Relaxed structures from a DFT study of interstitial O in amorphous Ga-Zn oxide (Ga:Zn = 1:1)

They can include metastable forms and reference structures, such as a clean host or a free molecule. Learned potentials proposed many of the starting structures, and made any amorphous part.

A periodic cell (Ga36O91Zn36), relaxed in r2SCAN:
163
Lattice="12.6973 0 0 0 12.6973 0 0 0 12.6973" pbc="T T T"
O 5.415 1.066 0.046
O 8.01 0.934 0.064
Zn 7.066 7.302 0.095
O 0.442 7.22 0.246
Zn 6.734 2.463 0.491
Zn 3.684 1.001 0.79
Ga 0.564 5.479 0.976
O 7.148 11.265 0.955
O 2.933 11.929 0.958
Zn 11.975 8.742 1.228
O 10.268 12.286 1.322
O 0.38 1.065 1.466
Ga 11.182 1.289 1.537
O 7.832 8.452 1.453
Ga 8.417 12.537 1.511
Zn 10.07 4.619 1.557
O 5.835 6.194 1.555
Zn 1.153 11.747 1.632
O 3.061 8.105 1.817
O 1.969 4.923 2.113
O 11.822 5.366 2.139
O 0.543 9.957 2.076
O 7.071 3.351 2.169
Ga 6.85 9.815 2.151
O 10.329 2.779 2.269
Zn 2.391 3.107 2.322
O 0.633 2.238 2.373
O 8.701 5.771 2.392
O 3.65 1.784 2.602
Ga 6.947 5.14 2.589
Ga 8.94 7.609 2.641
O 10.731 7.998 2.557
Zn 4.665 7.36 2.66
Ga 1.787 8.875 2.849
O 7.915 0.68 3.049
O 5.529 9.032 3.152
Ga 11.742 6.704 3.384
O 0.821 7.351 3.43
O 7.944 10.6 3.4
O 4.915 11.841 3.509
Ga 7.476 2.361 3.648
O 11.325 0.818 3.724
Ga 2.002 5.917 3.659
O 1.867 12.397 3.755
Ga 3.662 0.434 3.852
Zn 6.746 12.113 3.925
Zn 0.533 1.125 4.01
Ga 10.483 2.488 4.084
O 3.688 6.358 4.154
O 6.423 5.19 4.344
Zn 4.425 10.116 4.302
O 8.397 7.969 4.435
O 2.491 9.689 4.359
O 8.843 2.949 4.744
Zn 10.726 11.957 4.788
O 6.232 2.18 4.997
Ga 1.45 11.051 4.963
O 1.083 5.184 5.057
O 11.213 6.449 5.091
Ga 8.171 9.846 5.071
O 1.612 2.159 5.21
O 12.387 10.948 5.246
O 11.54 3.271 5.438
Zn 7.199 6.594 5.385
O 9.938 10.233 5.437
Zn 5.688 3.93 5.613
O 3.991 0.547 5.688
Ga 0.669 3.59 5.798
O 7.198 11.575 5.752
Zn 9.781 7.5 5.867
Ga 3.877 6.382 5.992
O 9.809 0.455 6.061
Zn 5.787 0.623 6.215
Zn 0.333 6.699 6.169
O 5.5 7.226 6.279
O 4.519 9.986 6.329
Zn 10.502 4.888 6.423
O 8.761 5.943 6.464
Ga 11.459 9.772 6.471
Zn 2.452 1.158 6.623
Zn 8.043 2.7 6.583
O 2.334 7.037 6.707
O 7.557 9.029 6.742
Zn 10.954 1.765 6.832
O 4.195 4.68 6.833
O 1.878 11.701 6.778
Ga 8.421 12.348 6.912
O 12.636 8.446 6.999
Ga 5.745 8.85 7.095
O 6.779 3.995 7.392
O 7.24 1.033 7.457
O 12.584 1.091 7.54
O 9.788 3.211 7.453
Ga 3.354 10.736 7.526
O 0.989 3.738 7.603
O 10.159 8.45 7.589
O 11.721 5.924 7.683
O 11.472 11.061 7.791
Ga 0.293 12.037 7.801
Zn 8.043 5.548 8.149
Ga 8.683 9.37 8.203
Zn 2.832 3.645 8.34
Ga 5.412 4.828 8.324
O 8.708 11.219 8.29
Ga 2.285 7.727 8.381
O 2.623 1.627 8.491
Ga 11.697 7.67 8.566
O 2.445 9.541 8.576
O 4.382 11.814 8.609
Zn 0.462 2.275 8.938
O 6.397 6.255 8.903
O 5.736 9.089 8.944
Zn 0.131 5.028 8.969
O 3.76 6.975 9.24
Ga 9.713 3.261 9.279
Zn 7.023 1.134 9.416
O 0.914 6.964 9.416
Ga 3.701 0.551 9.542
O 4.308 4.142 9.638
O 8.877 4.825 9.706
Zn 11.281 10.821 9.689
O 0.513 11.746 9.653
O 5.185 1.565 9.949
O 8.793 1.811 9.879
O 11.496 3.452 9.855
Ga 5.444 7.497 9.877
O 12.173 9.109 9.903
Zn 5.541 10.773 9.862
O 1.675 4.289 10.013
O 8.654 9.251 10.034
Zn 1.283 9.898 10.104
O 10.927 6.903 10.325
Zn 8.547 11.176 10.272
Zn 2.923 5.731 10.421
O 6.936 12.12 10.49
O 0.691 1.825 10.837
O 10.233 11.851 10.99
O 2.78 12.466 10.976
Ga 4.785 2.942 11.104
Ga 9.652 5.735 11.081
Zn 12.616 7.526 11.127
Ga 0.937 0.058 11.165
Zn 9.765 8.473 11.391
Zn 9.451 1.043 11.479
Ga 1.711 3.24 11.516
Ga 11.546 3.297 11.734
O 5.548 7.29 11.658
O 2.323 9.491 11.687
O 5.061 10.854 11.757
O 5.894 3.921 12.137
O 8.772 6.957 12.051
Ga 3.295 10.982 12.147
O 3.254 2.631 12.183
O 10.272 4.505 12.302
O 3.014 5.952 12.286
Ga 6.279 12.236 12.269
O 10.994 1.708 12.405
O 0.386 4.033 12.521
O 0.119 11.831 12.51
Zn 4.897 5.572 12.597
O 10.844 9.522 12.592
Ga 11.048 11.323 12.591
Zn 2.554 7.801 12.683

A periodic cell (Ga36O91Zn36), relaxed in HSE06:
163
Lattice="12.6973 0 0 0 12.6973 0 0 0 12.6973" pbc="T T T"
Zn 2.539 7.81 0.008
O 8.02 0.941 0.052
O 5.435 1.024 0.104
Zn 7.071 7.288 0.102
O 0.428 7.211 0.243
Zn 6.716 2.46 0.482
Zn 3.699 0.997 0.81
Ga 0.561 5.479 0.98
O 7.166 11.256 0.952
O 2.922 11.929 0.951
Zn 11.964 8.74 1.233
O 10.265 12.298 1.313
O 0.367 1.085 1.489
Ga 11.177 1.297 1.533
O 5.833 6.189 1.544
O 7.838 8.446 1.455
Ga 8.414 12.552 1.49
Zn 10.075 4.622 1.56
Zn 1.147 11.739 1.618
O 3.04 8.11 1.834
O 1.96 4.93 2.121
O 11.825 5.372 2.146
Ga 6.858 9.808 2.145
O 0.535 9.953 2.085
O 7.073 3.349 2.165
O 10.344 2.784 2.279
Zn 2.384 3.112 2.33
O 0.638 2.219 2.373
O 8.692 5.774 2.381
O 3.64 1.789 2.617
Ga 6.941 5.136 2.577
Zn 4.658 7.361 2.648
Ga 8.936 7.604 2.647
O 10.726 7.985 2.563
Ga 1.773 8.878 2.867
O 7.913 0.68 3.03
O 5.516 9.044 3.121
Ga 11.743 6.702 3.392
O 0.815 7.353 3.447
O 7.933 10.588 3.407
O 4.908 11.853 3.525
Ga 7.478 2.357 3.639
O 11.325 0.823 3.734
Ga 1.995 5.921 3.663
O 1.869 12.403 3.777
Ga 3.66 0.444 3.868
Zn 6.748 12.112 3.902
Zn 0.534 1.127 4.017
Ga 10.487 2.486 4.088
O 3.679 6.362 4.149
O 6.423 5.196 4.328
Zn 4.42 10.12 4.29
O 8.392 7.97 4.434
O 2.481 9.699 4.364
O 8.844 2.929 4.739
Zn 10.728 11.959 4.794
O 6.232 2.179 4.979
Ga 1.451 11.059 4.975
O 1.083 5.186 5.06
O 11.217 6.453 5.098
Ga 8.175 9.851 5.073
O 1.596 2.161 5.23
O 12.39 10.949 5.253
O 11.542 3.274 5.442
Zn 7.198 6.586 5.386
O 9.944 10.221 5.431
Zn 5.682 3.929 5.59
O 3.992 0.565 5.697
O 7.201 11.608 5.74
Ga 0.668 3.598 5.807
Zn 9.771 7.5 5.855
Ga 3.878 6.39 5.981
O 9.819 0.452 6.073
Zn 5.799 0.627 6.202
Zn 0.338 6.712 6.174
O 5.497 7.238 6.269
O 4.518 9.991 6.332
Zn 10.509 4.896 6.428
O 8.767 5.942 6.467
Ga 11.462 9.785 6.471
Zn 2.451 1.157 6.63
Zn 8.045 2.712 6.584
O 2.338 7.049 6.7
O 7.546 9.056 6.733
Zn 10.958 1.768 6.835
O 4.201 4.695 6.801
O 1.871 11.694 6.792
Ga 8.415 12.369 6.907
O 12.608 8.445 7.015
Ga 5.741 8.853 7.092
O 6.771 4.005 7.368
O 7.242 1.046 7.463
O 9.794 3.217 7.461
Ga 3.355 10.735 7.528
O 12.575 1.085 7.572
O 0.989 3.742 7.608
O 10.13 8.454 7.58
O 11.74 5.947 7.704
O 11.476 11.055 7.8
Ga 0.289 12.038 7.817
Zn 8.04 5.521 8.146
Ga 8.67 9.393 8.191
Ga 5.399 4.845 8.294
O 8.696 11.233 8.275
Zn 2.829 3.633 8.363
Ga 2.321 7.716 8.377
O 2.627 1.615 8.499
Ga 11.625 7.683 8.552
O 2.461 9.525 8.567
O 4.37 11.802 8.625
O 6.407 6.248 8.885
O 5.748 9.077 8.941
Zn 0.469 2.279 8.954
Zn 0.141 5.029 8.978
O 3.796 6.942 9.207
Ga 9.72 3.255 9.284
Zn 7.021 1.13 9.425
O 1.046 6.907 9.504
Ga 3.702 0.544 9.553
O 4.322 4.122 9.593
O 8.892 4.819 9.706
Zn 11.302 10.792 9.698
O 0.515 11.724 9.66
O 8.799 1.812 9.88
O 11.498 3.452 9.866
Ga 5.457 7.477 9.864
O 12.196 9.069 9.874
Zn 5.537 10.759 9.867
O 5.183 1.546 9.985
O 1.68 4.247 10.018
O 8.688 9.278 10.018
Zn 1.302 9.88 10.091
O 10.93 6.896 10.307
Zn 8.56 11.2 10.254
Zn 2.783 5.82 10.412
O 6.933 12.106 10.499
O 0.691 1.807 10.851
O 10.248 11.846 10.986
O 2.773 12.451 10.972
Ga 4.769 2.973 11.067
Ga 9.656 5.736 11.074
Zn 12.619 7.505 11.111
Ga 0.937 0.043 11.166
Zn 9.748 8.481 11.4
Zn 9.463 1.047 11.478
Ga 1.713 3.217 11.524
O 5.57 7.284 11.639
Ga 11.553 3.31 11.74
O 2.32 9.495 11.691
O 5.055 10.843 11.762
O 8.768 6.958 12.027
O 5.88 3.914 12.123
Ga 3.293 10.982 12.149
O 3.265 2.62 12.169
O 10.291 4.527 12.302
O 3.012 5.974 12.271
Ga 6.276 12.213 12.273
O 10.992 1.73 12.411
O 0.397 4.034 12.521
O 0.11 11.835 12.512
Zn 4.893 5.582 12.568
O 10.85 9.528 12.584
Ga 11.044 11.327 12.592

A periodic cell (Ga36O91Zn36, charge -1, net moment 1 μB), relaxed in r2SCAN:
163
Lattice="12.6973 0 0 0 12.6973 0 0 0 12.6973" pbc="T T T"
O 8.079 0.995 0.037
O 5.455 1.053 0.071
Zn 7.077 7.304 0.066
O 0.462 7.229 0.224
Zn 6.755 2.484 0.404
Zn 3.689 1.096 0.757
O 7.21 11.297 0.924
O 2.939 11.989 0.934
Ga 0.565 5.497 0.978
Zn 12.02 8.805 1.215
O 10.328 12.332 1.303
O 7.848 8.469 1.412
O 5.841 6.205 1.489
Ga 8.474 12.597 1.478
Ga 11.339 1.319 1.59
Zn 10.07 4.616 1.561
Zn 1.147 11.925 1.633
O 3.097 8.119 1.733
O 0.474 1.238 1.967
O 0.613 10.029 1.997
O 7.093 3.378 2.097
O 1.837 4.734 2.141
O 11.798 5.405 2.115
Ga 6.891 9.848 2.116
O 10.423 2.812 2.3
O 8.704 5.8 2.355
Ga 6.952 5.162 2.533
O 10.743 8.044 2.521
O 3.476 1.781 2.55
Zn 1.859 2.812 2.582
Zn 4.684 7.394 2.598
Ga 8.956 7.635 2.611
Ga 1.824 8.906 2.763
O 7.903 0.701 3.016
O 5.532 9.084 3.086
O 0.856 7.346 3.274
Ga 11.763 6.755 3.354
O 7.966 10.619 3.379
Ga 7.423 2.377 3.589
Ga 1.999 5.875 3.574
O 4.907 11.914 3.652
Ga 3.616 0.501 3.845
O 11.191 0.779 3.766
Zn 6.769 12.139 3.942
O 1.882 12.348 3.874
Zn 0.405 0.933 4.043
Ga 10.406 2.458 4.108
O 3.678 6.37 4.068
O 6.423 5.216 4.282
O 2.525 9.625 4.318
Zn 4.433 10.13 4.288
O 8.38 7.982 4.396
O 1.524 2.466 4.547
O 8.763 2.956 4.723
O 6.123 2.198 4.872
Zn 10.723 11.91 4.856
O 1.067 5.292 5.039
Ga 1.462 10.944 5.007
O 11.235 6.538 5.071
Ga 8.162 9.864 5.063
O 12.377 10.745 5.091
O 11.479 3.328 5.407
Zn 7.216 6.587 5.352
Zn 5.662 3.951 5.531
O 9.93 10.185 5.47
Ga 0.626 3.632 5.612
O 3.854 0.826 5.685
O 7.235 11.519 5.731
Zn 9.765 7.545 5.83
Ga 3.868 6.411 5.904
O 9.791 0.478 6.077
Zn 5.647 0.826 6.236
Zn 0.352 6.742 6.163
O 5.508 7.212 6.239
O 0.257 0.804 6.27
O 4.541 9.961 6.316
Zn 10.519 4.909 6.399
O 8.789 5.951 6.427
Ga 11.505 9.74 6.447
Zn 2.201 1.148 6.496
Zn 8.065 2.736 6.585
O 4.177 4.703 6.739
O 2.362 7.084 6.669
O 7.575 8.993 6.737
Zn 11.031 1.754 6.817
O 1.881 11.518 6.801
Ga 8.381 12.377 6.889
O 12.66 8.429 7.061
Ga 5.766 8.829 7.081
O 6.755 4.034 7.301
O 7.178 1.066 7.407
O 9.797 3.23 7.435
O 1.018 3.607 7.422
Ga 3.373 10.679 7.539
O 10.149 8.438 7.59
O 11.763 5.925 7.678
O 11.502 11.057 7.725
Ga 0.233 12.181 7.721
Zn 8.075 5.517 8.111
Zn 2.862 3.603 8.191
Ga 5.389 4.912 8.23
Ga 8.69 9.404 8.189
O 12.001 1.067 8.34
O 8.672 11.252 8.275
O 2.551 1.574 8.425
Ga 2.352 7.683 8.373
Ga 11.635 7.671 8.561
O 4.41 11.802 8.574
O 2.589 9.462 8.655
Zn 0.132 5.004 8.948
O 6.453 6.263 8.861
O 5.762 9.082 8.933
Zn 0.552 2.347 8.984
O 3.851 6.863 9.142
Ga 9.758 3.246 9.26
Zn 7.051 1.119 9.405
Ga 3.688 0.541 9.474
O 4.31 4.111 9.495
O 1.081 6.872 9.504
Zn 11.355 10.843 9.634
O 0.571 11.719 9.588
O 8.895 4.81 9.682
Ga 5.476 7.478 9.844
O 5.192 1.542 9.882
O 8.822 1.808 9.877
O 11.508 3.551 9.883
O 1.673 4.183 9.898
O 12.213 9.081 9.864
Zn 5.547 10.771 9.855
O 8.714 9.298 10.023
Zn 1.324 9.902 10.055
Zn 2.814 5.746 10.342
O 10.959 6.891 10.3
Zn 8.602 11.227 10.259
O 6.953 12.113 10.489
O 0.71 1.839 10.898
O 2.802 12.46 10.928
Ga 4.807 2.98 10.965
O 10.3 11.878 10.954
Ga 0.957 0.056 11.095
Ga 9.668 5.728 11.055
Zn 12.654 7.527 11.101
Zn 9.786 8.498 11.395
Zn 9.545 1.077 11.484
Ga 1.752 3.258 11.506
O 5.557 7.288 11.623
Ga 11.575 3.325 11.743
O 2.327 9.507 11.672
O 5.061 10.847 11.755
O 5.923 3.932 12.026
O 8.777 6.973 11.991
O 3.322 2.63 12.055
Ga 3.287 11.006 12.148
O 3.013 5.932 12.211
O 10.271 4.513 12.304
Ga 6.277 12.222 12.26
O 11.082 1.736 12.456
O 0.421 4.078 12.483
Zn 4.898 5.559 12.529
O 0.15 11.915 12.501
Zn 2.568 7.797 12.616
O 10.885 9.559 12.563
Ga 11.095 11.365 12.573

A periodic cell (Ga36O91Zn36, charge -1, net moment 1 μB), relaxed in HSE06:
163
Lattice="12.6973 0 0 0 12.6973 0 0 0 12.6973" pbc="T T T"
O 8.076 0.995 0.033
O 5.459 1.036 0.091
Zn 7.085 7.3 0.065
O 0.459 7.219 0.22
Zn 6.744 2.481 0.407
Zn 3.695 1.09 0.769
O 7.214 11.294 0.924
O 2.932 11.986 0.927
Ga 0.563 5.494 0.977
Zn 12.007 8.81 1.22
O 10.322 12.347 1.289
O 7.848 8.464 1.417
O 5.842 6.205 1.491
Ga 8.469 12.602 1.467
Ga 11.341 1.328 1.567
Zn 10.078 4.621 1.56
Zn 1.134 11.919 1.6
O 3.081 8.122 1.75
O 0.467 1.224 1.93
O 0.605 10.028 2.003
O 7.091 3.378 2.101
O 1.833 4.749 2.146
O 11.803 5.412 2.117
Ga 6.896 9.844 2.113
O 10.443 2.815 2.298
O 8.699 5.802 2.348
Ga 6.952 5.161 2.529
O 10.738 8.032 2.522
O 3.477 1.782 2.559
Zn 1.88 2.833 2.603
Zn 4.679 7.399 2.596
Ga 8.953 7.633 2.613
Ga 1.813 8.912 2.776
O 7.893 0.7 3
O 5.521 9.1 3.065
O 0.85 7.352 3.289
Ga 11.764 6.755 3.356
O 7.965 10.609 3.377
Ga 7.432 2.373 3.583
Ga 1.992 5.884 3.581
O 4.907 11.932 3.685
O 11.196 0.783 3.779
Ga 3.614 0.514 3.862
Zn 6.777 12.13 3.933
O 1.894 12.363 3.906
Zn 0.413 0.939 3.986
Ga 10.422 2.458 4.1
O 3.67 6.37 4.073
O 6.426 5.226 4.273
O 2.518 9.639 4.319
Zn 4.43 10.139 4.283
O 8.38 7.985 4.393
O 1.497 2.468 4.543
O 8.777 2.938 4.712
O 6.145 2.208 4.875
Zn 10.734 11.916 4.869
O 1.06 5.289 5.036
Ga 1.469 10.957 5.018
O 11.232 6.54 5.067
Ga 8.176 9.867 5.061
O 12.387 10.763 5.117
O 11.476 3.327 5.413
Zn 7.216 6.592 5.351
Zn 5.663 3.963 5.516
O 9.946 10.168 5.461
Ga 0.621 3.633 5.615
O 3.857 0.874 5.689
O 7.254 11.514 5.72
Zn 9.762 7.545 5.828
Ga 3.87 6.418 5.903
O 9.788 0.468 6.09
Zn 5.649 0.849 6.233
Zn 0.349 6.741 6.164
O 5.504 7.223 6.233
O 4.547 9.963 6.324
O 0.266 0.811 6.371
Zn 10.516 4.915 6.397
O 8.785 5.956 6.43
Zn 2.208 1.134 6.514
Ga 11.509 9.744 6.452
Zn 8.064 2.733 6.575
O 4.183 4.712 6.731
O 2.365 7.08 6.672
O 7.578 9 6.737
Zn 11.007 1.761 6.817
O 1.892 11.51 6.811
Ga 8.373 12.374 6.889
O 12.652 8.428 7.061
Ga 5.772 8.832 7.08
O 6.751 4.029 7.291
O 7.178 1.06 7.409
O 9.785 3.24 7.44
O 1.024 3.612 7.421
Ga 3.378 10.667 7.546
O 10.151 8.438 7.589
O 11.765 5.931 7.678
O 11.501 11.048 7.738
Ga 0.24 12.153 7.734
Zn 8.066 5.506 8.11
Zn 2.867 3.603 8.194
Ga 5.388 4.904 8.218
Ga 8.699 9.407 8.179
O 11.997 1.069 8.343
O 8.668 11.249 8.268
O 2.561 1.575 8.441
Ga 2.356 7.672 8.373
Ga 11.63 7.673 8.555
O 2.583 9.448 8.647
O 4.396 11.791 8.591
O 6.441 6.257 8.843
Zn 0.131 4.996 8.943
O 5.757 9.072 8.931
Zn 0.58 2.338 8.976
O 3.847 6.857 9.148
Ga 9.755 3.255 9.261
Zn 7.049 1.117 9.41
Ga 3.689 0.536 9.486
O 4.321 4.101 9.481
O 1.091 6.858 9.506
Zn 11.362 10.828 9.646
O 0.574 11.712 9.588
O 8.899 4.817 9.683
Ga 5.474 7.466 9.835
O 5.188 1.535 9.897
O 8.819 1.822 9.878
O 11.504 3.554 9.881
O 1.678 4.172 9.9
O 12.221 9.068 9.865
Zn 5.543 10.761 9.861
O 8.727 9.301 10.008
Zn 1.332 9.893 10.055
Zn 8.598 11.226 10.248
Zn 2.794 5.752 10.348
O 10.958 6.888 10.293
O 6.95 12.107 10.496
O 0.709 1.829 10.894
O 2.794 12.452 10.927
Ga 4.797 2.983 10.959
O 10.293 11.872 10.952
Ga 0.954 0.052 11.091
Ga 9.671 5.732 11.051
Zn 12.653 7.507 11.092
Zn 9.783 8.5 11.389
Zn 9.541 1.081 11.48
Ga 1.746 3.244 11.502
O 5.578 7.277 11.608
Ga 11.576 3.338 11.736
O 2.332 9.509 11.675
O 5.057 10.847 11.76
O 3.316 2.624 12.046
O 5.911 3.921 12.022
O 8.781 6.974 11.983
Ga 3.287 11.005 12.149
O 3.022 5.943 12.208
O 10.282 4.527 12.299
Ga 6.275 12.214 12.263
O 11.076 1.753 12.443
O 0.425 4.079 12.476
Zn 4.905 5.563 12.526
O 0.134 11.905 12.479
Zn 2.561 7.799 12.635
O 10.877 9.565 12.564
Ga 11.081 11.368 12.569

A periodic cell (Ga36O91Zn36, charge -1, net moment 1 μB), relaxed in HSE06:
163
Lattice="12.6973 0 0 0 12.6973 0 0 0 12.6973" pbc="T T T"
O 8.036 0.969 0.018
O 5.425 1.024 0.101
Zn 7.072 7.289 0.062
O 0.445 7.21 0.217
Zn 6.714 2.465 0.422
Zn 3.65 1.058 0.77
O 7.184 11.278 0.916
O 2.903 11.956 0.934
Ga 0.575 5.492 0.977
Zn 11.977 8.774 1.198
O 10.28 12.304 1.257
O 7.826 8.448 1.422
Ga 11.293 1.273 1.534
O 5.83 6.197 1.501
Zn 1.05 11.855 1.472
Ga 8.44 12.574 1.455
Zn 10.101 4.619 1.565
O 0.385 1.001 1.807
O 3.041 8.088 1.774
O 0.568 10.009 1.961
O 7.088 3.372 2.102
O 1.924 4.896 2.15
O 11.838 5.399 2.145
Ga 6.882 9.838 2.111
O 10.457 2.798 2.273
O 8.703 5.788 2.349
Ga 6.953 5.155 2.529
O 10.723 8.011 2.515
O 3.569 1.804 2.569
Zn 4.674 7.404 2.6
Ga 8.94 7.621 2.611
Zn 2.274 3.131 2.766
Ga 1.795 8.954 2.769
O 7.906 0.697 2.99
O 5.493 9.114 3.052
O 0.81 7.431 3.348
Ga 11.752 6.756 3.371
O 7.957 10.604 3.368
Ga 7.47 2.373 3.578
Ga 1.988 6.017 3.612
O 4.928 11.959 3.743
O 11.238 0.805 3.786
Zn 0.486 1.02 3.787
Ga 3.654 0.552 3.907
Zn 6.804 12.137 3.952
O 1.949 12.451 3.999
Ga 10.462 2.47 4.084
O 3.686 6.405 4.105
O 6.427 5.227 4.275
O 2.514 9.693 4.294
Zn 4.429 10.156 4.287
O 8.375 7.984 4.391
O 1.505 2.553 4.452
O 8.814 2.947 4.698
O 6.199 2.216 4.887
Zn 10.779 11.94 4.87
O 1.064 5.321 5.03
Ga 1.482 11.011 5.021
O 11.216 6.533 5.077
Ga 8.195 9.871 5.054
O 12.409 10.777 5.117
O 11.498 3.344 5.408
Zn 7.216 6.594 5.356
O 9.968 10.165 5.436
Zn 5.689 3.964 5.53
Ga 0.639 3.652 5.6
O 3.89 0.996 5.717
O 7.291 11.507 5.725
Zn 9.753 7.547 5.834
Ga 3.881 6.418 5.935
O 9.811 0.47 6.094
Zn 0.342 6.746 6.176
Zn 5.675 0.881 6.257
O 5.516 7.217 6.256
O 4.541 9.96 6.328
O 0.291 0.843 6.381
Zn 10.517 4.921 6.393
O 8.778 5.957 6.439
Ga 11.519 9.748 6.437
Zn 2.234 1.062 6.557
Zn 8.085 2.73 6.562
O 4.196 4.706 6.74
O 2.368 7.082 6.686
O 7.58 8.998 6.729
Zn 11.03 1.779 6.798
O 1.913 11.535 6.822
Ga 8.405 12.367 6.896
O 12.648 8.433 7.062
Ga 5.775 8.835 7.079
O 6.762 4.014 7.305
O 7.206 1.053 7.414
O 9.797 3.247 7.434
O 1.044 3.625 7.407
O 10.146 8.438 7.59
Ga 3.376 10.654 7.56
O 11.765 5.936 7.684
O 11.495 11.059 7.717
Ga 0.226 12.172 7.723
Zn 8.069 5.503 8.121
Zn 2.874 3.593 8.186
Ga 5.397 4.885 8.234
Ga 8.688 9.393 8.179
O 11.996 1.087 8.341
O 8.686 11.234 8.272
Ga 2.351 7.667 8.389
O 2.559 1.571 8.469
Ga 11.621 7.677 8.555
O 4.392 11.788 8.596
O 2.572 9.444 8.657
Zn 0.129 4.998 8.948
O 6.442 6.24 8.865
O 5.742 9.064 8.929
Zn 0.586 2.348 8.973
O 3.842 6.847 9.155
Ga 9.763 3.247 9.255
Zn 7.046 1.115 9.408
Ga 3.689 0.527 9.503
O 4.314 4.09 9.49
O 1.084 6.854 9.518
O 0.581 11.71 9.549
Zn 11.357 10.84 9.623
O 8.901 4.803 9.689
Ga 5.469 7.459 9.838
O 5.187 1.529 9.908
O 8.814 1.821 9.864
O 11.506 3.561 9.887
O 1.669 4.157 9.908
O 12.206 9.073 9.861
Zn 5.535 10.75 9.862
O 8.66 9.265 10.005
Zn 1.315 9.893 10.064
Zn 8.564 11.19 10.247
Zn 2.791 5.736 10.349
O 10.938 6.895 10.294
O 6.934 12.103 10.487
O 0.687 1.825 10.902
O 10.256 11.849 10.927
O 2.779 12.448 10.935
Ga 4.785 2.972 10.972
Ga 0.934 0.045 11.055
Ga 9.671 5.715 11.058
Zn 12.636 7.509 11.091
Zn 9.749 8.473 11.365
Zn 9.505 1.058 11.463
Ga 1.736 3.228 11.512
O 5.559 7.276 11.614
Ga 11.578 3.317 11.741
O 2.331 9.492 11.673
O 5.045 10.845 11.755
O 5.894 3.914 12.037
O 8.764 6.945 11.988
O 3.304 2.612 12.062
Ga 3.277 10.994 12.145
O 3.009 5.933 12.209
O 10.31 4.532 12.309
Ga 6.26 12.219 12.256
O 11.035 1.733 12.416
O 0.102 11.787 12.352
O 0.429 4.052 12.511
Zn 4.893 5.561 12.532
Ga 11.038 11.324 12.535
Zn 2.551 7.789 12.642
O 10.825 9.526 12.559
